Computed properties of BaCrV2O8 (P-3m1)

This crystal was built from BaTiV2O8 (P-3m1; itself a constructed crystal) by replacing Ti by Mo, then replacing Mo by Cr.

How was it computed?
The geometry is from r2SCAN (VASP, 520 eV cutoff) under symmetry constraints. Values from PBEsol (GPAW) and the machine-learned potential PET-OMat-S follow a separate relaxation.

Computing times, on virtual CPUs of a shared Intel Xeon server
Method | k-points | One run
r2SCAN (VASP) | 6×6×4 | not given
PBEsol (GPAW) | 6×6×4 | 3.1 min on 8 CPUs
MS2 (GPAW) | 6×6×4 | 7.9 min on 8 CPUs
PET-OMat-S | n/a | under 1 s on 1 CPU
PBEsol+DMFT (w2dynamics) | 8×8×6 | not given
One run is the wall time to compute the 12-atom cell from scratch, at fixed geometry with those k-points, plus any analysis of its bands, orbitals and charges, which differs between methods. DMFT's k-points and times are for primitive cells, which can have fewer atoms, and one run covers its bands and all the iterations of its loop.

r2SCAN tends to overstate a metal's moments. r2SCAN often misses the gap of magnetic compounds like this one. Optical values are for the mean permittivity over polarisations, from direct transitions, broadened by 0.1 eV or more, and lack excitons, local fields and phonons. They have a k-mesh of their own (8×8×6), which can leave them a few per cent off. In tests on transparent crystals, the index at 589 nm was typically 11% too high in PBEsol and 6% too high in r2SCAN. Where d or f shells are partly filled, semilocal DFT can put their empty levels several eV too low, or make an insulator a metal, and the spectrum is then far off. In tests on known crystals, the index and extinction at 193 nm were typically 0.1 off, and at times 0.6. The spins were started parallel, and another order may lie lower.

What does the calculation predict?
Property | r2SCAN | PBEsol | PET-OMat-S
Formation energy (eV/atom) | −2.648 | −2.411 | n/a
Spin moment per atom (μB) | 0.17 | 0.17 | n/a
Volume per atom (Å³) | 15.15 | 14.91 | 15.89
Reflectance at 589 nm (%) | 13.0 | 17.1 | n/a
Refractive index at 589 nm | 2.12 | 2.37 | n/a
Extinction coefficient at 193 nm | 1.05 | 0.95 | n/a

It has no band gap in r2SCAN, and the states at the Fermi level are mainly Cr d and O p. All-electron LDA in the program Elk has no result, as it failed a test of convergence. The hybrid HSE06 in the program VASP has no result, as it failed a test of convergence. Dynamical mean-field theory (PBEsol+DMFT in w2dynamics; U = 5.7 eV and J = 0.7 eV on Cr d; a static U of 8 eV on O p) describes the paramagnet at 600 K. Such results depend on U and J, and some true Mott insulators stay metals. The paramagnet is a bad metal, in which d electrons of Cr scatter too strongly to form quasiparticles, so it has no mass enhancement. It has unscreened d moments of up to 1.9 μB.

What is known of its stability?
At 0 K, PET-OMat-S finds it unstable, with imaginary vibration at the zone centre (down to 30i cm⁻¹).

Where are the atoms?
Trigonal, P-3m1 (No. 164), with a = 5.454 Å, c = 7.057 Å
O 2d (1/3, 2/3, 0.030), 6i (0.1591, 0.3181, 0.339)
Cr 1b (0, 0, 1/2)
V 2d (1/3, 2/3, 0.265)
Ba 1a (0, 0, 0)